Relaxed surfaces of SiNi3O5 (C2/m)

Miller indices refer to the conventional cell with roughly a = 20.8 Å, b = 2.9 Å, c = 5.8 Å, beta = 97.9°. A slab's termination, or an adsorbate's site, needn't be the most stable one. Unless it was free, the lattice is the bulk crystal's, which may come from another functional.

A (100) slab (6 Ni, 10 O and 2 Si atoms), relaxed in r2SCAN+U:
18
Lattice="2.9056 0 0 0 5.7522 0 0 0 23.7919" pbc="T T F"
O 1.453 1.433 7.008
Si 0 1.436 7.824
O 0 2.867 8.645
O 0 0.011 8.655
Ni 1.453 4.317 8.733
O 1.453 4.332 10.741
Ni 0 0.044 10.84
Ni 0 2.821 10.81
O 1.453 1.412 10.956
O 0 2.914 12.836
Ni 1.453 1.506 12.982
Ni 1.453 4.283 12.952
O 0 5.747 13.051
Ni 0 0.01 15.059
O 1.453 1.46 15.148
O 1.453 4.316 15.137
Si 1.453 2.891 15.967
O 0 2.894 16.784

A (11-1) slab (30 Ni, 50 O and 10 Si atoms), relaxed in r2SCAN+U:
90
Lattice="6.4444 0 0 -1.9273 10.3522 0 0 0 26.6525" pbc="T T F"
O 2.02 8.17 6.822
Ni 1.833 6.151 7.035
O 1.905 4.324 7.196
Ni 0.092 8.45 7.62
O -0.097 10.347 7.619
O 0.024 6.383 7.738
Ni 0.126 4.06 7.88
O 0.102 2.038 8.104
Si 2.972 8.348 8.1
O 4.581 8.259 8.155
Ni 4.655 6.164 8.395
O 4.62 4.091 8.527
Si 1.331 1.098 8.608
Ni 4.663 2.025 8.639
O 2.668 6.824 8.872
O 2.566 9.776 8.922
Ni 2.599 4.046 9.003
O 2.654 1.979 9.186
Ni 0.683 6.405 9.707
O 0.602 8.437 9.728
O 0.716 4.417 9.76
O 0.652 0.37 10.082
Ni -1.323 8.581 10.23
O 5.109 6.491 10.337
Si 1.865 9.268 10.324
Ni 5.228 4.276 10.464
O 5.18 2.119 10.595
O 3.236 4.231 11.033
Ni 3.19 6.429 11.001
O 3.161 8.53 11.002
Si 0.009 1.345 11.25
Ni 3.208 2.147 11.176
O 1.246 10.284 11.506
Ni 1.248 4.342 11.707
O 1.314 6.358 11.655
O 1.25 2.22 11.831
O -0.66 8.636 12.231
Ni -0.621 6.526 12.326
O -0.687 4.515 12.378
O 5.795 0.559 12.611
Si 0.586 9.474 12.842
Ni 3.829 8.694 12.88
Ni 3.868 4.443 13.049
O 3.814 6.624 12.956
O 3.875 2.299 13.138
O 1.847 8.707 13.515
Ni 1.854 6.563 13.604
O 1.907 4.382 13.697
Si 5.136 1.532 13.811
Ni 1.892 2.311 13.773
O 1.854 0.094 14.042
Ni -0.102 4.48 14.327
O -0.036 6.491 14.275
O -0.063 2.37 14.422
O 4.471 8.786 14.822
Ni 4.473 6.664 14.946
O 4.407 4.648 14.998
O 4.475 0.722 15.147
Si -0.732 9.661 15.404
Ni 2.513 8.859 15.477
O 2.486 6.775 15.62
O 2.561 2.476 15.651
Ni 2.531 4.577 15.652
O 0.542 8.886 16.058
Ni 0.493 6.73 16.19
Si 3.857 1.737 16.329
O 0.612 4.515 16.317
Ni 0.6 2.425 16.423
O 0.553 0.284 16.571
O 5.119 2.569 16.925
Ni 5.038 4.601 16.947
O 5.005 6.589 16.894
O 3.068 9.027 17.467
O 3.155 1.23 17.731
Ni 3.123 6.96 17.65
O 3.054 4.182 17.781
Ni 1.058 8.981 18.014
Si 4.39 9.908 18.045
O 1.102 6.915 18.126
Ni 1.067 4.842 18.259
O 1.141 2.747 18.499
O -0.826 8.968 18.55
Si 2.75 2.658 18.554
Ni -0.849 6.946 18.773
O -0.747 4.623 18.915
O 5.819 0.659 19.034
Ni 5.63 2.556 19.033
O 3.816 6.682 19.457
Ni 3.888 4.855 19.618
O 3.701 2.836 19.831
